Relaxed point defects in Zn2HgMgS4 (I-4)

Each is one defect in a periodic cell, named by the atoms that it adds and removes. Nearby atoms may have rearranged, and its site needn't be the most stable one. Unless it was free, the lattice is the bulk crystal's, which may come from another functional.

One S vacancy (Hg6Mg6S23Zn12, charge +2), relaxed in r2SCAN:
47
Lattice="2.809 -8.4269 -5.5181 2.809 8.4269 -5.5181 8.4269 -2.809 5.5181" pbc="T T T"
Zn 5.624 -2.806 -8.333
Mg 8.773 -0.315 -7.937
Zn 5.311 3.17 -7.92
S 4.142 -4.054 -6.975
S 7.032 -1.568 -6.924
S 4.161 1.523 -6.921
Hg 5.932 -5.317 -5.851
Zn 2.844 -2.751 -5.533
Zn 8.428 -2.823 -5.49
Hg 11.211 -0.01 -5.457
Zn 8.431 2.794 -5.5
Hg 5.644 0.011 -5.428
Hg 5.587 5.585 -5.441
S 12.796 -4.125 -4.095
S 9.675 -1.453 -4.089
S 4.06 -1.442 -4.077
S 7.207 1.454 -4.078
S 4.06 4.122 -4.081
S 7.165 -4.156 -4.043
Zn 8.476 -5.615 -2.756
Mg 5.604 -2.771 -2.755
Mg 11.22 -2.789 -2.773
Zn 2.784 0.022 -2.789
Mg 5.654 2.789 -2.779
Zn 8.439 -0.004 -2.725
S 9.834 -9.943 -1.471
S 1.378 -1.318 -1.466
S 6.992 -6.851 -1.429
S 4.295 -4.345 -1.417
S 9.903 -4.343 -1.435
S 6.969 -1.253 -1.431
S 4.27 1.239 -1.438
S 9.909 1.277 -1.442
S 6.961 4.365 -1.432
Zn 10.897 5.259 -0.385
Hg 8.418 -2.814 -0.027
Zn 5.661 0.017 -0.001
Zn 11.192 -0.016 0.009
Hg 8.408 2.781 -0.039
S 10.005 -6.972 1.375
S 6.886 -4.27 1.408
S 4.378 -1.374 1.373
S 9.953 -1.363 1.422
S 6.889 1.363 1.426
Mg 8.42 -5.638 2.684
Zn 5.609 -2.847 2.71
Mg 8.43 -0.008 2.728

One S vacancy (Hg6Mg6S23Zn12, charge -2), loosely relaxed in r2SCAN:
47
Lattice="2.809 -8.4269 -5.5181 2.809 8.4269 -5.5181 8.4269 -2.809 5.5181" pbc="T T T"
Zn 5.417 0.606 -10.543
Zn 5.429 2.367 -8.848
Zn 5.588 -2.883 -8.212
S 7.103 -1.467 -7.012
S 4.143 1.547 -6.939
S 4.273 -4.188 -6.824
Zn 2.878 -2.847 -5.591
Zn 8.419 -2.772 -5.529
Hg 5.612 0.028 -5.502
Zn 2.832 2.831 -5.502
Hg 5.38 -6.502 -4.614
S 7.163 -4.145 -4.194
S 12.805 -4.166 -4.053
S 4.072 -1.446 -4.095
S 9.738 -1.427 -4.111
S 7.188 1.497 -4.094
S 4.113 4.203 -4.122
Mg 5.814 -8.486 -2.813
Zn 8.385 -5.558 -2.841
Mg 5.636 -2.873 -2.829
Zn 8.469 0.034 -2.766
Mg 11.245 -2.817 -2.75
Zn 2.83 0.035 -2.693
Mg 5.601 2.831 -2.745
S 4.226 -4.499 -1.628
S 9.865 -9.936 -1.496
S 9.895 -4.377 -1.457
S 6.987 -1.273 -1.485
S 7.008 -6.872 -1.43
S 4.276 1.314 -1.444
S 9.915 1.314 -1.433
S 6.994 4.38 -1.445
S 1.295 -1.067 -1.29
Hg 2.779 -2.879 -0.337
Zn 5.578 -5.588 -0.08
Zn 5.604 0.022 -0.084
Hg 8.513 -8.344 0.02
Hg 8.467 -2.782 -0.039
Hg 8.431 2.846 0.055
S 4.378 -1.456 1.278
S 6.894 -4.272 1.371
S 9.972 -1.328 1.424
S 6.872 1.342 1.416
S 9.981 -6.838 1.466
Zn 5.629 -2.809 2.696
Mg 8.469 -5.469 2.837
Mg 8.474 0.068 2.797

One S vacancy (Hg6Mg6S23Zn12, charge -1, atomic moments summing to 0.5 μB), relaxed in r2SCAN:
47
Lattice="2.809 -8.4269 -5.5181 2.809 8.4269 -5.5181 8.4269 -2.809 5.5181" pbc="T T T"
Zn 5.604 -2.879 -8.216
S 7.11 -1.493 -7.022
S 4.255 1.57 -7.034
S 4.264 -4.196 -6.836
Zn 2.888 -2.807 -5.629
Zn 2.858 2.815 -5.563
Zn 8.377 -2.856 -5.516
Hg 5.673 -0.002 -5.517
Zn 8.424 2.81 -5.507
Hg 4.719 -6.371 -4.731
S 7.07 -4.244 -4.229
S 12.919 -4.106 -4.099
S 9.669 -1.466 -4.114
S 4.097 -1.439 -4.13
S 7.143 1.503 -4.056
S 4.086 4.142 -4.088
Zn 8.393 -5.53 -2.858
Mg 5.69 -2.822 -2.86
Mg 5.657 -8.378 -2.82
Mg 11.283 -2.787 -2.834
Zn 8.431 0.011 -2.769
Zn 2.789 -5.402 -2.721
Zn 2.9 0.04 -2.74
Mg 5.542 2.786 -2.647
S 9.944 -9.983 -1.463
S 6.947 -6.834 -1.473
S 9.922 -4.33 -1.499
S 1.396 -1.294 -1.506
S 6.959 -1.246 -1.453
S 9.916 1.27 -1.458
S 4.32 -4.308 -1.441
S 6.989 4.362 -1.434
S 4.133 1.342 -1.293
Hg 8.401 -8.452 -0.085
Zn 0.134 0.028 -0.055
Zn 5.591 0.068 -0.05
Hg 2.823 -2.793 0.029
Hg 8.468 -2.784 -0.048
Hg 8.469 2.839 0.059
S 9.994 -6.931 1.347
S 6.902 -4.246 1.395
S 4.388 -1.321 1.427
S 10.022 -1.346 1.387
S 6.893 1.345 1.442
Mg 8.439 -5.616 2.711
Zn 5.631 -2.804 2.759
Mg 8.498 0.039 2.763

One interstitial S atom (Hg6Mg6S25Zn12, charge -2), loosely relaxed in r2SCAN:
49
Lattice="2.809 -8.4269 -5.5181 2.809 8.4269 -5.5181 8.4269 -2.809 5.5181" pbc="T T T"
Zn 5.248 -2.553 -8.465
S 7.006 -1.601 -7.177
S 4.146 -3.963 -6.863
S 4.457 1.575 -6.722
Zn 8.276 -2.9 -5.755
Hg 5.612 -5.546 -5.57
Hg 5.715 -0.2 -5.541
Zn 8.438 2.782 -5.469
Zn 2.949 2.795 -5.353
Hg 5.553 5.488 -5.391
S 9.512 -1.531 -4.449
S 4.161 -7.032 -4.113
S 7.143 -4.104 -4.116
S 7.22 1.35 -4.094
S 4.076 -1.481 -4.029
S 12.558 -3.464 -3.93
S 4.375 3.974 -3.864
Zn 8.354 -0.195 -2.874
Mg 5.658 -8.397 -2.762
Zn 2.892 -5.624 -2.733
Zn 8.408 -5.526 -2.722
Mg 5.628 -2.804 -2.727
Zn 2.728 -0.151 -2.65
Mg 5.754 2.548 -2.657
Mg 11.061 -2.101 -2.605
Mg 11.205 2.548 -2.65
S 10.329 0.393 -2.001
S 6.962 4.387 -1.589
S 9.919 -4.187 -1.483
S 6.983 -6.844 -1.401
S 4.333 -4.336 -1.389
S 6.955 -1.297 -1.356
S 4.199 1.177 -1.388
S 1.247 -1.396 -1.315
Hg 8.356 3.237 -0.066
Zn 11.173 -11.102 -0.011
Hg 8.497 -8.491 -0.027
Zn 11.189 -5.528 -0.002
Hg 8.427 -2.882 0.103
Zn 5.573 0.005 0.064
S 10.04 1.851 0.801
S 10.046 -6.975 1.401
S 4.356 -1.386 1.446
S 6.693 1.455 1.414
S 6.911 -4.373 1.548
S 10.034 -1.492 1.494
Mg 8.633 0.344 2.415
Zn 5.752 -2.716 2.751
S 7.238 -1.365 3.914

One interstitial S atom (Hg6Mg6S25Zn12, charge -1, atomic moments summing to 0.7 μB), loosely relaxed in r2SCAN:
49
Lattice="2.809 -8.4269 -5.5181 2.809 8.4269 -5.5181 8.4269 -2.809 5.5181" pbc="T T T"
Zn 5.462 -2.847 -8.579
S 7.039 -1.605 -7.088
S 4.171 -4.036 -6.982
S 4.318 1.538 -6.852
Hg 5.632 -5.537 -5.567
Zn 2.841 -2.792 -5.564
Zn 8.338 -2.776 -5.592
Hg 5.695 -0.138 -5.578
Hg 5.658 5.581 -5.468
Zn 2.994 2.715 -5.372
Zn 8.388 2.804 -5.43
S 9.66 -1.489 -4.215
S 4.155 -7.01 -4.111
S 7.142 -4.092 -4.084
S 4.113 -1.503 -4.08
S 7.156 1.39 -4.068
S 9.426 -6.98 -4.016
S 12.778 -3.759 -3.978
S 4.317 4.081 -3.982
Zn 8.402 -0.08 -2.805
Mg 5.618 -8.404 -2.745
Zn 2.864 -5.609 -2.749
Zn 8.292 -5.568 -2.666
Mg 5.641 -2.779 -2.71
Zn 2.827 -0.154 -2.685
Mg 5.711 2.689 -2.66
Mg 11.174 -2.6 -2.647
S 10.232 0.861 -1.849
S 10.004 -9.841 -1.555
S 6.928 4.481 -1.532
S 4.315 -4.344 -1.407
S 9.876 -4.314 -1.437
S 6.975 -1.237 -1.358
S 4.232 1.229 -1.417
S 6.909 -6.874 -1.332
S 1.325 -1.326 -1.341
Zn 11.245 -11.105 -0.031
Hg 8.502 -8.448 -0.029
Hg 8.448 -2.809 0.048
Zn 5.571 0.047 0.049
Hg 8.181 3.259 0.064
S 9.73 1.557 0.679
S 10.053 -6.964 1.392
S 4.349 -1.341 1.446
S 6.884 -4.275 1.475
S 10.083 -1.537 1.489
Mg 8.52 0.178 2.445
Mg 8.476 -5.637 2.735
Zn 5.709 -2.708 2.743

One interstitial Mg atom (Hg6Mg7S24Zn12, charge +1, atomic moments summing to 0.7 μB), relaxed in r2SCAN:
49
Lattice="2.809 -8.4269 -5.5181 2.809 8.4269 -5.5181 8.4269 -2.809 5.5181" pbc="T T T"
Mg 8.427 -0.022 -8.29
Zn 5.794 -2.787 -8.195
S 4.151 -4.115 -7.037
S 7.145 -1.522 -6.865
S 4.252 1.646 -6.864
Zn 2.845 -2.831 -5.524
Zn 8.485 -2.844 -5.52
Hg 5.641 0.005 -5.527
Zn 8.375 2.798 -5.505
Zn 2.83 8.372 -5.51
Hg 5.745 -5.771 -5.412
S 4.072 -7.077 -4.105
S 7.177 -4.17 -4.106
S 4.092 -1.477 -4.125
S 9.71 -1.487 -4.117
S 7.161 1.457 -4.068
S 4.044 4.192 -4.112
S 12.914 -4.001 -3.812
Mg 11.248 -5.635 -3.189
Zn 2.85 -5.582 -2.766
Mg 5.626 -2.81 -2.784
Zn 2.816 -0.071 -2.772
Zn 8.445 -0.026 -2.827
Mg 5.568 2.802 -2.834
Zn 8.27 -5.663 -2.699
Mg 11.277 -2.582 -2.657
S 10.009 1.148 -1.595
S 6.85 4.418 -1.593
S 9.921 -4.361 -1.508
S 6.983 -1.252 -1.469
S 4.275 1.24 -1.481
S 9.824 -10.111 -1.367
S 6.901 -6.917 -1.371
S 4.298 -4.336 -1.445
S 1.351 -1.289 -1.434
Hg 8.444 2.798 -0.382
Hg 8.443 -8.433 -0.009
Hg 2.827 -2.835 -0.01
Zn 5.617 -0.012 -0.046
Zn 11.228 0.036 0.008
Hg 8.309 -2.716 0.095
S 10.017 -6.983 1.376
S 6.883 -4.297 1.41
S 10.012 -1.398 1.401
S 4.346 -1.339 1.372
S 6.772 1.161 1.66
Mg 8.481 -5.631 2.702
Zn 5.58 -2.812 2.687
Mg 8.416 -0.255 2.838

One interstitial Hg atom (Hg7Mg6S24Zn12, charge +2), loosely relaxed in r2SCAN:
49
Lattice="2.809 -8.4269 -5.5181 2.809 8.4269 -5.5181 8.4269 -2.809 5.5181" pbc="T T T"
Mg 8.421 -0.002 -8.223
Zn 5.641 2.815 -8.202
Zn 5.747 -2.798 -8.058
S 4.182 -4.098 -6.905
S 7.155 -1.523 -6.788
S 4.201 1.641 -6.785
Zn 2.837 -2.821 -5.486
Hg 11.241 0.017 -5.455
Hg 5.606 -5.684 -5.422
Zn 8.416 -2.846 -5.361
Hg 5.599 -0.017 -5.445
Zn 2.817 2.839 -5.359
Zn 8.405 2.824 -5.445
S 4.067 -1.469 -4.05
S 9.76 -1.538 -4.052
S 4.02 4.305 -4.09
S 4.045 -7.102 -4.024
Hg 11.262 -5.612 -4.021
S 7.154 -4.219 -4.025
S 7.154 1.471 -4.013
S 12.928 -3.982 -3.804
Mg 5.461 2.824 -2.863
Zn 8.407 -0.129 -2.849
Mg 5.608 -2.826 -2.732
Zn 2.803 -0.012 -2.739
Zn 8.3 -5.631 -2.59
Mg 11.243 -2.677 -2.518
S 10.028 1.131 -1.576
S 6.803 4.482 -1.581
S 4.289 -4.355 -1.378
S 9.873 -4.367 -1.374
S 1.341 -1.261 -1.414
S 6.989 -1.276 -1.428
S 4.239 1.298 -1.438
Hg 8.398 2.797 -1.374
S 9.817 -10.042 -1.335
S 6.912 -6.916 -1.308
Zn 5.584 -0.012 -0.11
Hg 2.85 -2.783 -0.034
Hg 8.427 -2.778 0.04
Zn 0.038 0.012 -0.005
S 10.048 -7.016 1.425
S 4.345 -1.267 1.396
S 6.886 -4.249 1.472
S 9.954 -1.345 1.479
S 6.752 1.188 1.625
Mg 8.558 -5.604 2.669
Zn 5.621 -2.684 2.672
Mg 8.428 -0.136 2.929

One interstitial Hg atom (Hg7Mg6S24Zn12, charge +1, atomic moments summing to 0.7 μB), relaxed in r2SCAN:
49
Lattice="2.809 -8.4269 -5.5181 2.809 8.4269 -5.5181 8.4269 -2.809 5.5181" pbc="T T T"
Zn 5.638 -0.022 -10.989
Mg 8.43 -0.001 -8.214
Zn 5.645 2.817 -8.209
Zn 5.736 -2.793 -8.074
S 4.197 -4.094 -6.898
S 7.147 -1.519 -6.79
S 4.22 1.627 -6.79
Zn 2.873 -2.8 -5.485
Hg 5.608 -0.021 -5.491
Hg 5.626 -5.654 -5.41
Zn 8.434 -2.884 -5.423
Hg 11.246 0.001 -5.435
Zn 2.772 2.836 -5.432
Zn 8.389 2.816 -5.422
Hg 11.279 -5.614 -4.212
S 9.747 -1.577 -4.082
S 3.966 4.279 -4.118
S 4.073 -7.087 -4.025
S 7.175 -4.2 -4
S 4.077 -1.451 -4.025
S 7.149 1.457 -3.993
S 12.961 -3.936 -3.721
Mg 5.444 2.827 -2.882
Zn 8.432 -0.145 -2.841
Mg 5.617 -2.81 -2.708
Zn 2.804 0.002 -2.715
Zn 8.326 -5.627 -2.565
Mg 11.236 -2.679 -2.522
S 10.136 1.029 -1.716
S 6.698 4.565 -1.713
S 4.284 -4.347 -1.366
S 1.336 -1.258 -1.405
S 6.989 -1.252 -1.401
S 4.252 1.308 -1.422
Hg 8.349 2.738 -1.371
S 9.826 -10.063 -1.319
S 6.909 -6.91 -1.283
S 9.881 -4.351 -1.346
Hg 2.823 -2.793 0.002
Zn 5.609 0.035 -0.047
Hg 8.418 -2.779 0.062
S 10.069 -6.998 1.41
S 4.328 -1.267 1.38
S 6.876 -4.25 1.486
S 9.954 -1.332 1.489
S 6.714 1.156 1.729
Mg 8.554 -5.606 2.674
Zn 5.597 -2.682 2.687
Mg 8.426 -0.123 2.951

One interstitial Zn atom (Hg6Mg6S24Zn13, charge +2), relaxed in r2SCAN:
49
Lattice="2.809 -8.4269 -5.5181 2.809 8.4269 -5.5181 8.4269 -2.809 5.5181" pbc="T T T"
Zn 5.65 -0.027 -10.997
Zn 5.635 -2.816 -8.304
Mg 8.275 0.006 -8.333
S 4.205 -4.069 -6.968
S 7.064 -1.558 -6.972
S 4.195 1.538 -6.977
Hg 5.463 5.441 -5.739
Hg 5.679 -5.615 -5.578
Zn 2.867 -2.798 -5.567
Zn 8.412 -2.823 -5.578
Hg 5.602 -0.031 -5.53
Zn 2.852 2.772 -5.536
Zn 8.405 2.786 -5.482
Hg 11.273 -0.022 -5.108
S 4.053 -7.018 -4.165
S 7.179 -4.157 -4.135
S 12.783 -4.158 -4.098
S 4.096 -1.489 -4.101
S 9.65 -1.526 -4.083
S 7.188 1.408 -4.118
S 4.085 4.142 -4.1
Zn 8.463 -5.506 -2.806
Mg 5.649 -2.818 -2.794
Zn 2.86 -0.031 -2.792
Zn 8.408 -0.027 -2.753
Mg 5.635 2.759 -2.81
Zn 8.421 5.469 -2.825
Zn 2.844 -5.628 -2.746
Mg 11.248 -2.821 -2.744
Zn 8.432 -8.437 -2.638
S 9.848 -9.938 -1.504
S 7.024 -6.952 -1.5
S 4.281 1.248 -1.465
S 9.921 1.21 -1.465
S 6.957 4.313 -1.455
S 4.336 -4.382 -1.443
S 9.911 -4.368 -1.436
S 6.993 -1.308 -1.439
S 1.342 -1.231 -1.447
Hg 8.628 2.926 -0.215
Zn 5.636 -0.022 -0.111
Hg 8.473 -2.81 -0.019
S 10.058 -6.919 1.445
S 6.924 -4.313 1.376
S 10.042 -1.4 1.389
S 4.347 -1.35 1.428
S 6.917 1.308 1.425
Mg 8.443 -5.622 2.745
Mg 8.601 -0.019 2.719

S in place of one Mg atom (Hg6Mg5S25Zn12, charge +2), loosely relaxed in r2SCAN:
48
Lattice="2.809 -8.4269 -5.5181 2.809 8.4269 -5.5181 8.4269 -2.809 5.5181" pbc="T T T"
Zn 5.515 -2.709 -8.271
Zn 5.598 2.777 -8.259
S 4.11 -4.052 -6.97
S 7.067 -1.54 -6.982
S 4.159 1.532 -6.916
Zn 8.275 -2.8 -5.502
Hg 5.631 0.009 -5.523
Zn 2.83 2.83 -5.513
Hg 5.584 5.569 -5.518
Hg 5.372 -5.353 -5.276
S 9.704 -1.537 -4.18
S 4.045 -7.105 -4.117
S 12.727 -4.101 -4.147
S 4.111 -1.469 -4.09
S 7.307 1.332 -4.064
S 3.918 4.326 -4.116
S 7.159 -4.165 -4.035
Zn 2.748 -0.036 -2.938
Mg 5.628 -8.417 -2.783
Zn 8.425 -5.611 -2.676
Mg 5.597 -2.809 -2.68
Mg 11.215 -2.798 -2.746
Zn 8.534 -0.13 -2.732
S 5.685 2.742 -2.727
S 9.933 1.244 -1.481
S 4.54 1.542 -1.526
S 6.812 4.076 -1.53
S 9.772 -10.035 -1.446
S 6.954 -6.898 -1.419
S 4.243 -4.387 -1.406
S 9.884 -4.337 -1.404
S 7.01 -1.285 -1.415
S 1.427 -1.196 -1.447
Hg 8.446 -8.39 0.023
Zn 5.637 -5.611 -0.008
Zn 11.211 -5.609 0.015
Hg 8.454 -2.83 0.037
Zn 5.791 -0.011 0.035
Hg 8.595 2.598 0.131
S 4.342 -1.299 1.334
S 9.989 -6.976 1.444
S 6.888 -4.292 1.431
S 9.965 -1.294 1.431
S 6.882 1.374 1.491
Zn 5.62 -2.776 2.58
Mg 8.481 -5.582 2.771
Mg 8.377 -0.055 2.818
Zn 8.409 -2.809 5.447

S in place of one Mg atom (Hg6Mg5S25Zn12, charge +4), relaxed in r2SCAN:
48
Lattice="2.809 -8.4269 -5.5181 2.809 8.4269 -5.5181 8.4269 -2.809 5.5181" pbc="T T T"
Zn 5.535 2.789 -8.282
Zn 5.566 -2.671 -8.205
S 4.155 -4.047 -6.975
S 7.098 -1.516 -6.933
S 4.14 1.546 -6.902
Hg 5.469 -0.146 -5.693
Zn 13.943 -2.784 -5.558
Hg 11.234 0.019 -5.457
Zn 2.808 2.677 -5.451
Zn 8.335 -2.717 -5.414
Hg 5.298 -5.319 -5.17
S 3.98 -7.099 -4.111
S 12.747 -4.124 -4.08
S 4.063 -1.494 -4.07
S 9.687 -1.465 -4.067
S 7.164 -4.166 -4.049
S 7.125 1.296 -3.99
S 4.235 4.306 -3.986
Zn 2.433 -0.311 -3.07
Mg 5.563 -8.344 -2.744
Mg 5.612 -2.816 -2.713
Mg 11.186 -2.812 -2.717
S 5.555 1.488 -2.686
Mg 11.182 2.744 -2.746
Zn 8.345 -5.603 -2.624
Zn 8.52 -0.112 -2.618
S 5.082 3.435 -2.273
S 4.237 -4.404 -1.454
S 6.771 4.373 -1.529
S 9.722 -10.03 -1.425
S 9.862 -4.36 -1.386
S 1.257 -1.293 -1.404
S 6.969 -1.306 -1.367
S 6.907 -6.898 -1.348
S 9.93 1.215 -1.326
Hg 3.023 -2.636 -0.273
Zn 5.671 -5.484 -0.055
Zn 11.205 -5.642 -0.002
Hg 8.448 -2.882 0.052
Zn 5.94 -0.248 0.304
Hg 8.609 2.551 0.291
S 9.958 -6.966 1.441
S 4.271 -1.278 1.413
S 6.826 -4.286 1.483
S 9.924 -1.3 1.529
S 6.828 1.39 1.534
Zn 5.551 -2.767 2.629
Mg 8.333 -0.023 2.903

S in place of one Mg atom (Hg6Mg5S25Zn12, charge -2), relaxed in r2SCAN:
48
Lattice="2.809 -8.4269 -5.5181 2.809 8.4269 -5.5181 8.4269 -2.809 5.5181" pbc="T T T"
Zn 5.696 -2.749 -8.349
Zn 5.575 2.831 -8.221
S 4.126 -3.908 -6.978
S 7.09 -1.441 -6.983
S 4.147 1.568 -6.893
Zn 8.514 -2.764 -5.676
Zn 14.036 -2.814 -5.511
Zn 2.86 2.911 -5.46
Hg 5.478 -5.341 -5.439
Hg 5.705 0.149 -5.357
Hg 5.636 5.569 -5.286
S 9.792 -1.472 -4.171
S 7.219 -4.066 -4.141
S 12.763 -4.143 -4.108
S 4.033 -1.386 -4.068
S 7.354 1.495 -4.138
S 3.992 -7.051 -4.034
S 4.099 4.133 -3.992
Mg 5.674 -8.415 -2.884
Zn 8.468 -5.59 -2.856
Zn 8.503 -0.02 -2.875
Mg 5.605 -2.777 -2.786
Mg 11.29 -2.774 -2.762
Zn 2.521 -0.107 -2.774
Mg 11.142 2.73 -2.773
S 5.281 1.48 -1.902
S 6.976 4.451 -1.603
S 9.972 -9.929 -1.472
S 7.028 -6.859 -1.541
S 9.912 -4.335 -1.486
S 7.124 -1.373 -1.525
S 4.269 -4.313 -1.447
S 1.21 -1.434 -1.383
S 9.848 1.225 -1.405
S 3.482 0.997 -1.005
Zn 5.942 0.103 -0.173
Hg 8.341 2.978 -0.203
Hg 8.469 -8.402 -0.088
Zn 5.671 -5.619 -0.08
Zn 11.216 -5.533 0.018
Hg 8.46 -2.859 -0.01
S 4.516 -1.267 1.312
S 9.966 -6.943 1.41
S 6.913 -4.264 1.394
S 9.949 -1.327 1.387
S 7.013 1.411 1.422
Zn 5.647 -2.739 2.722
Mg 8.508 0.06 2.761

S in place of one Mg atom (Hg6Mg5S25Zn12, charge +1, atomic moments summing to 0.7 μB), loosely relaxed in r2SCAN:
48
Lattice="2.809 -8.4269 -5.5181 2.809 8.4269 -5.5181 8.4269 -2.809 5.5181" pbc="T T T"
Zn 5.585 -2.798 -8.326
Zn 5.606 2.805 -8.28
S 4.123 -4.044 -6.965
S 7.068 -1.579 -7.005
S 4.147 1.534 -6.985
Hg 5.637 0.032 -5.581
Zn 8.29 -2.796 -5.492
Hg 5.592 5.536 -5.517
Hg 5.426 -5.396 -5.311
S 7.314 1.321 -4.25
S 9.707 -1.533 -4.165
S 3.93 4.252 -4.214
S 4.042 -7.107 -4.108
S 12.762 -4.126 -4.119
S 4.098 -1.415 -4.103
S 7.146 -4.131 -4.004
Zn 2.779 0.025 -2.888
Mg 5.617 -8.439 -2.777
Mg 11.218 -2.82 -2.768
Zn 8.47 -0.054 -2.835
Zn 8.448 -5.606 -2.721
Mg 5.592 -2.75 -2.705
S 5.692 2.694 -2.374
S 6.986 -6.897 -1.477
S 4.265 -4.354 -1.459
S 1.436 -1.189 -1.455
S 9.904 1.256 -1.54
S 9.782 -10.044 -1.434
S 9.871 -4.323 -1.405
S 6.993 -1.221 -1.429
S 4.395 1.49 -1.255
S 6.835 4.115 -1.309
Zn 5.636 -5.626 -0.071
Zn 11.23 0.011 -0.074
Hg 8.411 -8.389 0.021
Zn 11.225 -5.583 0.004
Hg 8.416 -2.786 0.022
Zn 5.74 -0.015 0.08
Hg 8.631 2.598 0.127
S 9.986 -6.96 1.418
S 6.873 -4.294 1.408
S 4.339 -1.355 1.38
S 9.966 -1.286 1.421
S 6.921 1.357 1.5
Zn 5.612 -2.822 2.633
Mg 8.481 -5.566 2.753
Mg 8.395 -0.056 2.835
Zn 8.416 -2.826 5.462

S in place of one Mg atom (Hg6Mg5S25Zn12, charge +3, atomic moments summing to 0.7 μB), loosely relaxed in r2SCAN:
48
Lattice="2.809 -8.4269 -5.5181 2.809 8.4269 -5.5181 8.4269 -2.809 5.5181" pbc="T T T"
Zn 5.533 -2.716 -8.286
Zn 5.551 2.766 -8.271
Mg 8.399 0.026 -8.244
S 4.144 -4.035 -6.958
S 7.109 -1.617 -6.973
S 4.133 1.513 -6.923
Hg 5.512 -0.173 -5.729
Zn 13.975 -2.778 -5.543
Hg 11.239 0.02 -5.457
Zn 8.387 -2.753 -5.401
Hg 5.322 -5.303 -5.183
S 3.941 4.327 -4.225
S 4.033 -7.107 -4.093
S 12.721 -4.102 -4.095
S 4.075 -1.482 -4.08
S 7.139 1.267 -4.079
S 7.157 -4.15 -4.011
S 9.686 -1.449 -4.048
Zn 2.453 -0.281 -3.087
Mg 5.574 -2.816 -2.678
Mg 11.169 -2.824 -2.72
S 5.631 1.624 -2.669
Mg 11.186 2.764 -2.731
Zn 8.398 5.646 -2.728
Zn 8.326 -5.637 -2.619
Zn 8.491 -0.093 -2.646
S 5.3 3.559 -2.405
S 9.817 -9.953 -1.406
S 4.214 -4.402 -1.427
S 9.84 -4.373 -1.386
S 1.287 -1.258 -1.422
S 6.936 -1.279 -1.375
S 9.879 1.226 -1.369
S 6.88 -6.903 -1.322
S 7.042 4.4 -1.25
Hg 2.862 -2.756 -0.139
Zn 11.191 -5.633 0.016
Zn 5.602 -5.516 0.014
Hg 8.382 -2.898 0.034
Zn 11.221 -0.097 0.014
Hg 8.509 2.649 0.168
Zn 5.925 -0.306 0.368
S 9.963 -6.968 1.466
S 6.81 -4.278 1.507
S 4.279 -1.379 1.464
S 9.907 -1.324 1.454
S 6.826 1.376 1.535
Mg 8.392 0.002 2.85

S in place of one Mg atom (Hg6Mg5S25Zn12, charge -1, atomic moments summing to 0.6 μB), loosely relaxed in r2SCAN:
48
Lattice="2.809 -8.4269 -5.5181 2.809 8.4269 -5.5181 8.4269 -2.809 5.5181" pbc="T T T"
Zn 5.633 -2.763 -8.374
Zn 5.607 2.831 -8.255
S 4.147 -4.002 -6.977
S 7.049 -1.513 -6.971
S 4.139 1.587 -6.942
Zn 8.467 -2.776 -5.608
Hg 5.666 0.102 -5.511
Zn 2.824 2.908 -5.496
Hg 5.504 -5.464 -5.439
Hg 5.58 5.524 -5.379
S 7.33 1.425 -4.215
S 4.061 -7.071 -4.074
S 7.19 -4.108 -4.12
S 12.75 -4.123 -4.118
S 9.72 -1.467 -4.115
S 4.07 -1.412 -4.123
S 4.029 4.177 -4.06
Mg 5.631 -8.429 -2.758
Zn 8.452 -5.602 -2.818
Mg 5.615 -2.768 -2.787
Mg 11.257 -2.78 -2.767
Zn 2.678 -0.067 -2.814
Zn 8.453 0.008 -2.808
Mg 11.22 2.801 -2.76
S 5.574 1.903 -2.216
S 7.019 -6.863 -1.49
S 4.279 -4.308 -1.458
S 9.879 -4.322 -1.46
S 6.975 -1.247 -1.453
S 6.982 4.439 -1.498
S 9.936 -9.921 -1.44
S 1.325 -1.305 -1.409
S 9.865 1.267 -1.448
S 4.009 1.024 -1.174
Hg 8.363 2.9 -0.153
Zn 5.671 -5.578 -0.069
Hg 8.432 -8.418 -0.008
Zn 11.218 -5.573 -0.02
Hg 8.421 -2.782 -0.02
Zn 5.683 -0.071 0.096
S 9.983 -6.944 1.417
S 6.915 -4.249 1.406
S 9.972 -1.324 1.406
S 6.927 1.377 1.404
S 4.372 -1.382 1.468
Mg 8.454 0.039 2.741
Zn 5.664 -2.799 2.788
Zn 8.422 -2.807 5.507

S in place of one Hg atom (Hg5Mg6S25Zn12, charge +2), loosely relaxed in r2SCAN:
48
Lattice="2.809 -8.4269 -5.5181 2.809 8.4269 -5.5181 8.4269 -2.809 5.5181" pbc="T T T"
Zn 5.601 -2.807 -8.272
Mg 8.414 0.007 -8.25
S 4.212 -4.113 -6.943
S 4.094 1.669 -6.913
S 7.104 -1.595 -6.82
Zn 8.512 -2.912 -5.475
S 5.644 -0.054 -5.456
Hg 5.607 -5.641 -5.406
S 4.317 -1.229 -4.256
S 6.903 1.142 -4.299
S 4.036 -7.106 -4.059
S 7.202 -4.188 -4.061
S 12.807 -4.152 -4.083
S 9.743 -1.472 -4.122
S 4.045 4.203 -4.12
Zn 2.799 -5.605 -2.762
Mg 5.708 -2.81 -2.758
Mg 5.498 2.81 -2.78
Zn 8.46 -5.635 -2.729
Mg 11.277 -2.786 -2.748
Zn 8.498 -0.223 -2.656
Zn 2.745 0.193 -2.672
Zn 8.394 5.626 -2.748
S 4.236 -4.281 -1.485
S 1.384 -1.263 -1.504
S 9.792 1.295 -1.495
S 6.949 4.29 -1.488
S 9.879 -10.003 -1.43
S 7 -6.916 -1.418
S 9.888 -4.309 -1.426
S 6.955 -1.294 -1.359
S 4.277 1.279 -1.378
Zn 11.222 -5.662 -0.153
Zn 5.676 -5.519 -0.208
Hg 8.529 -8.408 0.018
Hg 2.805 -2.75 0.02
Zn 0.021 -0.025 -0.032
Zn 11.137 0.094 -0.006
Hg 8.388 -2.897 0.088
Zn 5.619 0.007 0.054
Hg 8.404 2.827 0.057
S 10.055 -6.883 1.421
S 6.765 -4.346 1.439
S 9.94 -1.337 1.397
S 4.332 -1.339 1.458
S 6.89 1.347 1.456
Mg 8.412 -5.622 2.725
Mg 8.415 -0.013 2.777
